Relaxed point defects in ZnN6 (P21/c)

Each is one defect in a periodic cell, named by the atoms that it adds and removes. Nearby atoms may have rearranged, and its site needn't be the most stable one. Unless it was free, the lattice is the bulk crystal's, which may come from another functional.

C in place of one N atom (CN95Zn16, charge -1), loosely relaxed in r2SCAN+rVV10:
112
Lattice="-6.1083 0 6.7497 -7.6254 0 -6.8129 0 -16.0526 0" pbc="T T T"
Zn -7.695 -14.697 -6.103
N -7.373 -3.846 -5.872
N -7.551 -0.613 -5.613
N -7.271 -4.795 -5.234
N -5.9 -12.802 -5.003
N -9.018 -8.586 -4.584
N -5.595 -8.626 -4.578
N -7.19 -5.806 -4.56
N -7.115 -1.111 -4.598
N -9.249 -11.86 -4.383
N -5.795 -11.857 -4.365
Zn -5.457 -6.65 -4.081
Zn -8.877 -6.619 -3.881
N -10.124 -1.581 -3.656
N -6.71 -1.584 -3.632
N -7.783 -14.541 -3.207
N -4.377 -14.472 -3.159
Zn -5.629 -9.352 -2.679
Zn -9.05 -9.308 -2.646
N -8.662 -4.165 -2.525
N -5.267 -4.188 -2.44
N -10.811 -15.024 -2.263
N -10.77 -10.29 -2.344
N -7.332 -10.298 -2.304
N -3.895 -10.218 -2.253
N -7.38 -15.001 -2.232
N -3.962 -14.935 -2.192
N -5.457 -7.401 -2.212
N -8.881 -7.439 -2.128
N -11.996 -3.246 -1.856
N -8.57 -3.243 -1.852
N -5.151 -3.236 -1.814
N -10.72 -11.344 -1.736
N -7.243 -11.321 -1.649
N -3.806 -11.219 -1.563
N -10.367 -15.493 -1.238
N -6.949 -15.483 -1.208
N -3.517 -15.428 -1.178
N -10.637 -12.332 -1.157
N -11.889 -6.912 -1.234
N -5.013 -6.913 -1.195
N -11.941 -2.231 -1.177
N -5.067 -2.211 -1.153
N -1.641 -2.19 -1.157
N -8.503 -2.247 -1.147
N -7.144 -12.282 -1.027
C -8.447 -7.04 -1.016
N -3.695 -12.161 -0.916
Zn -10.224 -1.415 -0.677
Zn -6.794 -1.407 -0.656
Zn -3.356 -1.358 -0.69
N -1.167 -6.267 -0.572
N -11.544 -6.429 -0.251
N -4.597 -6.444 -0.233
N -8.017 -6.666 0.033
N -9.151 -9.994 0.191
N -12.551 -9.577 0.182
N -5.672 -9.614 0.191
N -2.256 -9.417 0.193
Zn -10.37 -14.67 0.606
Zn -6.943 -14.665 0.632
Zn -3.513 -14.691 0.705
N -3.09 -3.855 0.902
N -10.071 -3.764 0.941
N -6.542 -3.733 0.976
N -12.088 -13.818 1.072
N -8.664 -13.824 1.104
N -5.231 -13.814 1.115
N -1.791 -13.835 1.133
N -8.75 -9.443 1.12
N -12.144 -9.111 1.153
N -5.299 -9.122 1.162
N -1.838 -9.009 1.189
N -10.241 -0.577 1.156
N -6.79 -0.573 1.181
N -3.365 -0.612 1.184
N -2.996 -4.798 1.549
N -9.981 -4.729 1.562
N -6.414 -4.694 1.597
N -5.169 -12.807 1.803
N -1.72 -12.812 1.801
N -8.599 -12.87 1.866
Zn -8.111 -6.806 2.026
N -8.324 -8.85 2.082
N -4.904 -8.613 2.187
N -2.93 -5.807 2.229
N -9.874 -5.742 2.226
N -2.915 -1.109 2.195
N -9.8 -1.042 2.184
N -6.338 -1.047 2.2
N -6.356 -5.71 2.259
N -5.086 -11.867 2.454
N -8.507 -11.989 2.591
Zn -4.677 -6.642 2.668
N -9.389 -1.486 3.161
N -5.916 -1.504 3.167
N -3.599 -14.572 3.577
N -7.014 -14.499 3.595
Zn -8.293 -9.31 4.035
Zn -4.854 -9.358 4.079
N -7.939 -4.044 4.129
N -8.08 -7.35 4.234
N -4.445 -4.189 4.312
N -6.583 -10.224 4.507
N -4.635 -7.412 4.54
N -6.6 -14.956 4.566
N -7.829 -3.155 4.841
N -6.524 -11.231 5.19
N -7.666 -6.803 5.235
N -6.155 -15.442 5.582
N -6.442 -12.177 5.835
Zn -6.033 -1.376 6.08

C in place of one N atom (CN95Zn16, atomic moments summing to 0.7 μB), loosely relaxed in r2SCAN+rVV10:
112
Lattice="-6.1083 0 6.7497 -7.6254 0 -6.8129 0 -16.0526 0" pbc="T T T"
Zn -7.691 -14.698 -6.097
N -7.362 -3.832 -5.85
N -7.542 -0.611 -5.612
N -7.269 -4.786 -5.223
N -5.895 -12.788 -5.009
N -9.006 -8.559 -4.571
N -5.566 -8.647 -4.63
N -7.188 -5.809 -4.559
N -7.116 -1.11 -4.593
N -9.243 -11.826 -4.412
N -5.792 -11.839 -4.374
Zn -5.465 -6.678 -4.139
Zn -8.889 -6.592 -3.989
N -10.129 -1.603 -3.656
N -6.72 -1.588 -3.626
N -7.776 -14.51 -3.217
N -4.37 -14.449 -3.157
Zn -5.582 -9.423 -2.762
Zn -9.017 -9.419 -2.743
N -8.68 -4.223 -2.464
N -5.249 -4.196 -2.453
N -10.809 -15.004 -2.277
N -10.743 -10.271 -2.329
N -7.304 -10.283 -2.317
N -5.515 -7.447 -2.265
N -7.382 -14.978 -2.243
N -3.962 -14.921 -2.191
N -3.873 -10.232 -2.246
N -8.791 -7.453 -2.152
N -12.007 -3.249 -1.863
N -8.583 -3.277 -1.824
N -5.148 -3.245 -1.821
N -10.688 -11.329 -1.722
N -7.231 -11.309 -1.657
N -3.796 -11.225 -1.539
N -10.367 -15.473 -1.251
N -6.961 -15.466 -1.217
N -3.525 -15.421 -1.177
N -11.84 -6.907 -1.224
N -5.116 -6.948 -1.235
N -11.941 -2.239 -1.18
N -5.073 -2.227 -1.152
N -1.638 -2.207 -1.154
N -10.613 -12.317 -1.147
N -8.51 -2.264 -1.148
N -7.133 -12.265 -1.034
C -8.507 -7.013 -1.016
N -3.693 -12.151 -0.873
Zn -10.23 -1.382 -0.703
Zn -6.797 -1.377 -0.69
Zn -3.358 -1.347 -0.714
N -1.222 -6.306 -0.473
N -4.753 -6.47 -0.253
N -11.541 -6.409 -0.23
N -12.535 -9.588 0.132
N -8.201 -6.594 0.067
N -9.118 -9.906 0.183
N -5.695 -9.594 0.208
N -2.247 -9.391 0.207
Zn -10.365 -14.671 0.606
Zn -6.946 -14.686 0.648
Zn -3.509 -14.703 0.72
N -3.117 -3.864 0.895
N -6.557 -3.776 0.977
N -10.063 -3.745 1
N -12.082 -13.804 1.069
N -8.66 -13.802 1.098
N -5.233 -13.813 1.123
N -1.788 -13.819 1.135
N -8.721 -9.371 1.122
N -12.121 -9.128 1.101
N -10.228 -0.573 1.145
N -5.299 -9.12 1.178
N -1.828 -8.986 1.199
N -6.79 -0.594 1.168
N -3.35 -0.624 1.182
N -3.018 -4.802 1.544
N -9.968 -4.723 1.593
N -6.441 -4.74 1.59
N -5.163 -12.809 1.813
N -1.715 -12.789 1.788
N -8.59 -12.849 1.86
N -8.297 -8.795 2.097
N -4.877 -8.619 2.198
N -9.874 -5.76 2.229
N -6.384 -5.77 2.24
N -2.956 -5.814 2.228
N -6.342 -1.071 2.188
N -2.911 -1.125 2.194
N -9.797 -1.037 2.179
Zn -8.135 -6.779 2.259
N -5.067 -11.87 2.464
N -8.495 -11.966 2.583
Zn -4.693 -6.65 2.672
N -9.396 -1.481 3.16
N -5.923 -1.526 3.157
N -3.597 -14.553 3.563
N -7.016 -14.496 3.588
Zn -8.273 -9.347 4.04
Zn -4.836 -9.385 4.065
N -7.927 -4.046 4.114
N -8.093 -7.381 4.312
N -4.469 -4.192 4.304
N -6.562 -10.224 4.514
N -4.516 -7.427 4.538
N -6.606 -14.951 4.561
N -7.823 -3.163 4.834
N -6.503 -11.234 5.198
N -7.699 -6.833 5.32
N -6.163 -15.434 5.58
N -6.42 -12.176 5.845
Zn -6.032 -1.358 6.07

C in place of one N atom (CN95Zn16, charge +1), relaxed in r2SCAN+rVV10:
112
Lattice="-6.1083 0 6.7497 -7.6254 0 -6.8129 0 -16.0526 0" pbc="T T T"
Zn -7.655 -14.678 -6.103
N -7.408 -3.84 -5.861
N -7.521 -0.596 -5.631
N -7.308 -4.786 -5.222
N -5.857 -12.77 -5.025
N -8.985 -8.557 -4.587
N -5.555 -8.627 -4.629
N -7.135 -1.109 -4.603
N -7.225 -5.801 -4.546
N -9.196 -11.822 -4.42
N -5.742 -11.821 -4.392
Zn -5.498 -6.663 -4.135
Zn -8.92 -6.605 -3.926
N -10.175 -1.609 -3.656
N -6.777 -1.599 -3.626
N -7.72 -14.499 -3.227
N -4.312 -14.426 -3.171
Zn -5.557 -9.437 -2.781
Zn -8.98 -9.368 -2.724
N -8.707 -4.217 -2.467
N -5.284 -4.205 -2.453
N -10.782 -14.996 -2.278
N -10.696 -10.279 -2.348
N -7.273 -10.286 -2.328
N -3.839 -10.229 -2.262
N -5.484 -7.455 -2.269
N -7.355 -14.975 -2.246
N -3.938 -14.911 -2.198
N -8.817 -7.451 -2.149
N -12.023 -3.252 -1.859
N -8.604 -3.277 -1.819
N -5.174 -3.256 -1.818
N -10.643 -11.333 -1.732
N -7.198 -11.311 -1.668
N -3.761 -11.225 -1.558
N -1.667 -6.829 -1.442
N -10.37 -15.477 -1.245
N -6.963 -15.47 -1.211
N -3.534 -15.423 -1.175
N -11.887 -6.91 -1.22
N -5.181 -6.932 -1.22
N -11.962 -2.246 -1.17
N -10.562 -12.314 -1.146
N -8.528 -2.27 -1.133
N -5.097 -2.24 -1.145
N -1.666 -2.201 -1.146
N -7.1 -12.267 -1.043
C -8.513 -7.007 -1.017
N -3.654 -12.152 -0.894
Zn -10.248 -1.382 -0.701
Zn -6.816 -1.378 -0.689
Zn -3.392 -1.344 -0.72
N -1.359 -6.29 -0.47
N -11.64 -6.398 -0.22
N -4.907 -6.429 -0.222
N -12.465 -9.597 0.122
N -8.191 -6.586 0.058
N -9.054 -9.926 0.155
N -5.627 -9.607 0.186
N -2.197 -9.422 0.193
Zn -10.34 -14.659 0.604
Zn -6.911 -14.661 0.641
Zn -3.467 -14.686 0.712
N -3.131 -3.862 0.892
N -10.091 -3.736 1.009
N -6.563 -3.744 1.044
N -12.052 -13.787 1.054
N -8.631 -13.788 1.082
N -5.196 -13.797 1.104
N -1.753 -13.809 1.119
N -8.678 -9.384 1.097
N -12.082 -9.122 1.095
N -10.217 -0.561 1.14
N -5.261 -9.12 1.161
N -1.795 -9 1.186
N -6.772 -0.571 1.16
N -3.344 -0.61 1.169
N -3.036 -4.802 1.538
N -9.996 -4.716 1.597
N -6.455 -4.714 1.647
N -8.556 -12.831 1.838
N -5.128 -12.793 1.795
N -1.677 -12.782 1.776
N -8.276 -8.799 2.078
Zn -8.145 -6.78 2.136
N -4.871 -8.609 2.189
N -9.901 -5.755 2.232
N -2.976 -5.817 2.218
N -6.354 -1.053 2.191
N -2.931 -1.121 2.188
N -9.816 -1.035 2.181
N -6.405 -5.75 2.289
N -5.032 -11.854 2.447
N -8.451 -11.944 2.556
Zn -4.71 -6.65 2.689
N -9.444 -1.488 3.17
N -5.965 -1.514 3.169
N -6.961 -14.464 3.578
N -3.54 -14.53 3.555
Zn -8.236 -9.365 4.006
Zn -4.784 -9.41 4.041
N -7.964 -4.06 4.147
N -8.11 -7.382 4.283
N -4.481 -4.193 4.303
N -6.523 -10.216 4.505
N -4.516 -7.444 4.536
N -6.576 -14.933 4.555
N -7.852 -3.166 4.853
N -6.469 -11.227 5.189
N -6.158 -15.429 5.58
N -6.386 -12.169 5.837
Zn -6.057 -1.351 6.051

C in place of one N atom (CN95Zn16, charge +3), loosely relaxed in r2SCAN+rVV10:
112
Lattice="-6.1083 0 6.7497 -7.6254 0 -6.8129 0 -16.0526 0" pbc="T T T"
Zn -7.663 -14.667 -6.163
N -7.487 -0.541 -5.571
N -7.352 -3.623 -5.399
N -5.798 -12.77 -5.1
Zn -8.974 -6.732 -5.008
N -7.28 -4.701 -5.022
N -9.266 -12.79 -4.943
N -5.654 -8.791 -4.755
N -9.043 -8.655 -4.621
N -7.234 -5.86 -4.599
N -5.618 -11.788 -4.532
N -7.135 -0.952 -4.487
N -9.179 -11.869 -4.27
N -10.203 -1.545 -3.576
N -6.804 -1.356 -3.463
Zn -5.563 -10.122 -3.282
N -4.282 -14.381 -3.119
N -7.589 -14.262 -3.074
Zn -8.843 -9.343 -2.741
N -5.307 -4.1 -2.451
N -7.275 -10.527 -2.4
N -3.881 -10.288 -2.292
N -10.627 -10.144 -2.339
N -8.64 -4.172 -2.346
N -10.747 -14.905 -2.192
N -3.903 -14.881 -2.154
N -7.284 -14.782 -2.094
N -6.39 -7.67 -2.141
C -7.749 -7.662 -1.995
N -12.01 -3.328 -1.758
N -5.195 -3.159 -1.801
N -8.581 -3.199 -1.732
N -3.803 -11.275 -1.558
N -10.552 -11.149 -1.638
N -7.209 -11.336 -1.485
N -5.651 -6.953 -1.407
N -11.936 -7.089 -1.272
N -10.364 -15.436 -1.168
N -1.606 -7.141 -1.204
N -3.492 -15.394 -1.136
N -6.95 -15.331 -1.065
N -8.222 -6.765 -1.141
N -11.969 -2.315 -1.075
N -8.543 -2.176 -1.077
N -5.108 -2.16 -1.108
N -10.453 -12.07 -0.966
N -1.674 -2.3 -1.035
N -3.701 -12.167 -0.852
N -4.839 -6.39 -0.849
Zn -10.306 -1.332 -0.666
Zn -3.365 -1.313 -0.676
Zn -6.815 -1.244 -0.69
N -7.12 -12.087 -0.625
N -8.767 -5.968 -0.522
N -11.51 -6.685 -0.268
N -1.123 -6.706 -0.244
N -12.607 -9.786 0.012
N -9.09 -9.415 0.004
N -5.772 -9.426 0.059
N -2.252 -9.894 0.349
Zn -10.259 -14.686 0.694
Zn -3.433 -14.648 0.747
N -6.69 -3.891 0.836
Zn -6.858 -14.663 0.872
N -12.027 -13.8 1.045
N -12.198 -9.299 0.961
N -8.709 -9.016 1.014
N -5.307 -9.019 1.028
N -3.372 -3.675 1.056
N -8.606 -13.758 1.213
N -1.713 -13.784 1.162
N -5.137 -13.739 1.211
N -1.858 -9.304 1.247
N -10.193 -0.568 1.216
N -6.743 -0.591 1.228
N -3.31 -0.559 1.217
N -10.024 -3.675 1.309
N -6.589 -4.835 1.476
N -3.22 -4.701 1.538
N -8.541 -12.695 1.793
N -5.026 -12.688 1.807
Zn -11.638 -6.831 1.791
N -9.979 -4.727 1.755
N -8.312 -8.594 2.077
N -4.807 -8.591 2.05
N -6.506 -5.871 2.135
N -3.079 -5.81 2.055
N -9.952 -5.871 2.214
N -6.358 -1.163 2.228
N -8.431 -11.685 2.33
N -2.929 -1.059 2.254
N -9.771 -1.028 2.257
N -4.878 -11.693 2.361
Zn -4.761 -6.657 2.68
Zn -8.218 -6.659 2.76
N -6.006 -1.712 3.176
N -9.381 -1.475 3.241
N -6.934 -14.542 3.564
N -3.474 -14.395 3.654
Zn -4.752 -9.654 3.73
Zn -8.237 -9.648 3.776
N -6.507 -10.319 4.396
N -7.977 -4.263 4.402
N -4.449 -4.283 4.422
N -6.567 -15.027 4.541
N -8.184 -7.575 4.541
N -4.723 -7.504 4.507
N -7.868 -3.31 5.035
N -6.442 -11.345 5.067
N -6.174 -15.519 5.577
N -6.337 -12.283 5.713
Zn -6.063 -1.419 6.158

C in place of one N atom (CN95Zn16, charge +2, atomic moments summing to 0.6 μB), loosely relaxed in r2SCAN+rVV10:
112
Lattice="-6.1083 0 6.7497 -7.6254 0 -6.8129 0 -16.0526 0" pbc="T T T"
Zn -7.707 -14.801 -6.162
N -7.416 -3.782 -5.923
N -7.571 -0.661 -5.607
N -7.245 -4.787 -5.402
N -5.917 -12.85 -5.024
N -9.161 -11.684 -4.772
N -7.098 -5.859 -4.838
N -5.672 -8.827 -4.728
N -7.126 -1.096 -4.564
N -5.762 -11.858 -4.465
N -9.031 -8.671 -4.522
Zn -8.696 -6.74 -4.014
N -10.169 -1.531 -3.603
N -6.712 -1.517 -3.579
Zn -9.034 -10.237 -3.309
Zn -5.585 -10.171 -3.27
N -4.353 -14.32 -3.082
N -7.776 -14.222 -3.04
N -8.596 -4.009 -2.731
N -10.763 -10.492 -2.383
N -7.335 -10.467 -2.37
N -6.2 -7.174 -2.36
N -3.93 -10.238 -2.252
N -5.343 -4.185 -2.31
N -10.798 -14.925 -2.24
C -7.554 -6.917 -2.25
N -7.392 -14.776 -2.105
N -3.936 -14.838 -2.143
N -8.547 -3.162 -1.958
N -11.986 -3.349 -1.776
N -5.2 -3.199 -1.738
N -10.71 -11.353 -1.515
N -7.254 -11.25 -1.424
N -3.801 -11.135 -1.422
N -5.418 -6.895 -1.411
N -10.414 -15.451 -1.218
N -3.482 -15.374 -1.154
N -11.754 -7.212 -1.205
N -1.58 -6.93 -1.203
N -11.931 -2.299 -1.159
N -6.981 -15.346 -1.118
N -7.964 -6.429 -1.102
N -8.515 -2.257 -1.138
N -1.679 -2.298 -1.145
N -5.093 -2.152 -1.123
N -10.628 -12.147 -0.693
N -4.574 -6.707 -0.678
Zn -10.244 -1.372 -0.708
Zn -6.828 -1.274 -0.725
Zn -3.347 -1.31 -0.738
N -3.642 -11.945 -0.63
N -7.132 -11.948 -0.528
N -11.239 -6.814 -0.244
N -1.227 -6.421 -0.237
N -8.477 -5.972 -0.181
N -12.665 -9.78 0.038
N -9.159 -9.356 0.041
N -5.826 -9.35 0.115
N -2.378 -9.242 0.205
Zn -10.335 -14.704 0.644
Zn -6.951 -14.707 0.837
Zn -3.55 -14.725 0.758
N -6.441 -3.861 0.941
N -12.234 -9.311 0.988
N -12.124 -13.887 1.13
N -8.766 -8.974 1.053
N -5.359 -9.027 1.113
N -8.678 -13.786 1.164
N -5.226 -13.772 1.157
N -1.77 -13.846 1.153
N -1.911 -8.944 1.206
N -3.036 -3.929 1.184
N -10.228 -0.585 1.167
N -6.804 -0.624 1.197
N -3.329 -0.613 1.18
N -10.062 -3.691 1.34
N -6.37 -4.834 1.539
N -1.664 -12.753 1.629
N -8.642 -12.744 1.795
N -5.152 -12.736 1.789
N -2.94 -4.902 1.778
N -9.983 -4.718 1.838
Zn -11.511 -6.866 1.873
N -8.351 -8.553 2.114
N -6.34 -5.903 2.148
N -4.847 -8.668 2.155
N -6.36 -1.157 2.194
N -2.923 -1.084 2.222
N -9.787 -1.009 2.215
N -8.573 -11.76 2.38
N -5.06 -11.752 2.371
N -2.866 -5.961 2.404
N -9.906 -5.833 2.352
Zn -8.114 -6.595 2.746
Zn -4.65 -6.741 2.779
N -5.949 -1.67 3.137
N -9.377 -1.419 3.207
N -6.998 -14.557 3.559
N -3.53 -14.416 3.604
Zn -4.861 -9.664 3.874
Zn -8.306 -9.404 3.946
N -7.947 -4.183 4.183
N -6.634 -10.333 4.45
N -6.606 -15.041 4.526
N -8.08 -7.46 4.529
N -4.446 -4.34 4.462
N -4.635 -7.621 4.609
N -7.86 -3.271 4.875
N -6.586 -11.354 5.119
N -6.187 -15.542 5.548
N -6.492 -12.301 5.759
Zn -6.053 -1.475 6.093
